Relaxed structures: In0.1875Ga0.8125Sb/In0.0625Al0.9375As0.5625Sb0.4375 on GaSb(001)

Each layer is strained to the substrate's lattice, and an alloy is one quasirandom cell.

A superlattice of the two layers (Al22As15Ga20In6Sb33), relaxed in r2SCAN:
96
Lattice="8.6394 0 0 0 8.6394 0 0 0 35.8784" pbc="T T T"
Ga 4.348 0.011 0.719
Ga 4.321 4.312 0.731
In 8.608 0.093 0.815
Ga 8.637 4.236 0.778
Sb 2.187 4.299 2.299
Sb 6.451 4.3 2.306
Sb 2.283 0.011 2.36
Sb 6.35 0.012 2.416
Ga 2.241 2.171 3.882
Ga 6.399 2.185 3.905
Ga 2.216 6.461 3.852
Ga 6.423 6.45 3.871
Sb 0.005 2.158 5.296
Sb 0.004 6.477 5.296
Sb 4.315 2.173 5.539
Sb 4.315 6.463 5.498
In 0.002 4.317 7.043
In 0 8.638 7.041
Ga 4.317 4.327 7.067
Ga 4.319 8.63 7.069
Sb 2.256 4.321 8.686
Sb 6.383 4.321 8.688
Sb 2.241 8.635 8.705
Sb 6.398 8.635 8.706
Ga 2.21 2.173 10.225
Ga 6.428 2.17 10.232
Ga 2.209 6.463 10.228
Ga 6.429 6.466 10.235
Sb 0.004 2.242 11.692
Sb 0.004 6.394 11.689
Sb 4.313 2.15 11.836
Sb 4.314 6.486 11.836
Ga 0.001 4.321 13.328
In 0.02 8.634 13.335
Ga 4.318 4.319 13.353
Ga 4.307 8.638 13.391
Sb 2.165 4.323 14.892
Sb 6.474 4.322 14.881
Sb 2.234 8.634 15.025
Sb 6.411 8.633 14.962
Ga 6.459 2.173 16.44
Ga 2.183 2.202 16.49
Ga 2.194 6.435 16.509
Ga 6.445 6.463 16.458
Sb 4.346 2.168 18.028
Sb 8.616 2.239 17.965
Sb 8.614 6.395 17.966
Sb 4.345 6.47 18.076
Al 4.332 0.024 19.622
Al 4.435 4.294 19.602
Al 8.511 4.317 19.606
In 8.634 8.636 19.62
As 2.271 0.02 21.039
Sb 2.164 4.306 21.019
As 6.374 0.012 21.052
As 6.462 4.301 21.062
Al 6.454 2.125 22.412
Al 6.376 6.505 22.354
Al 2.276 6.597 22.411
Al 2.181 2.049 22.47
As 4.331 2.119 23.776
As 8.627 2.086 23.753
As 4.338 6.527 23.793
Sb 8.633 6.524 23.809
Al 4.32 4.313 25.01
Al 0.002 4.174 25.118
Al 4.334 0.019 25.191
Al 8.627 0.118 25.296
As 2.196 0.048 26.59
As 6.444 0.05 26.577
Sb 2.207 4.285 26.598
Sb 6.435 4.286 26.596
Al 2.183 6.597 27.978
Al 6.456 6.617 27.95
Al 6.348 2.036 28.071
Al 2.299 2.054 28.094
As 4.341 2.078 29.549
Sb 8.626 2.181 29.47
Sb 4.337 6.542 29.55
Sb 8.621 6.46 29.472
Al 4.418 4.193 30.887
Al 8.516 4.314 31.031
Al 4.331 0.111 31.101
In 8.636 0.005 31.2
Sb 2.205 4.297 32.384
As 6.409 4.286 32.4
As 2.297 0.048 32.567
As 6.346 0.037 32.573
Al 6.324 6.45 33.754
Al 2.322 6.551 33.832
Al 2.192 2.119 33.939
Al 6.437 2.195 33.859
Sb 8.624 6.406 35.131
As 8.617 2.245 35.156
As 4.336 2.173 35.256
As 4.344 6.472 35.261
